Crystal record: ScAlSe3 (I-4m2)

The formula and the starting structure were drawn at random, so another structure may well be more stable.

We optimised the atoms and lattice with plane-wave PBEsol in VASP, keeping the symmetry. For comparison we relaxed it with the machine-learned potential PET-MAD-S 1.6.

Computing times, on virtual CPUs of a shared server
Method | k-points | One run
PBEsol (VASP) | 10×10×10 | not given
MS2 (GPAW) | 10×10×10 | 13 min on 6 CPUs
PET-MAD-S 1.6 | n/a | under 1 s on 1 CPU
One run is the wall time to compute the 5-atom cell from scratch, at fixed geometry with those k-points, plus any analysis of its bands, orbitals and charges, which differs between methods.

The crystal is tetragonal (I-4m2). Its primitive cell in POSCAR format:
ScAlSe3
1.0
0 -3.7819 0
-3.7819 0 0
1.891 -1.891 -8.2502
Al Sc Se
1 1 3
Direct
0.5 0.5 0
0.25 0.25 0.5
0.0877 0.4123 0.8246
0.75 0.75 0.5
0.4123 0.0877 0.1754

Sc has 6 Se at 2.67 to 2.68 Å; Al has 4 Se at 2.38 Å.

Property | Method and value
Formation energy (eV/atom) | PBEsol gives −1.180, PET-MAD-S 1.6 gives −1.412
Volume per atom (Å³) | PBEsol gives 23.60, PET-MAD-S 1.6 gives 24.18
Bulk modulus (GPa) | PET-MAD-S 1.6 gives 67

It has no band gap in PBEsol. Local-orbital vdW-DF2 in the program SIESTA disagrees on the volume per atom, giving 26.14 Å³.

At 0 K, PET-MAD-S 1.6 finds no imaginary vibration in a supercell of 20 atoms.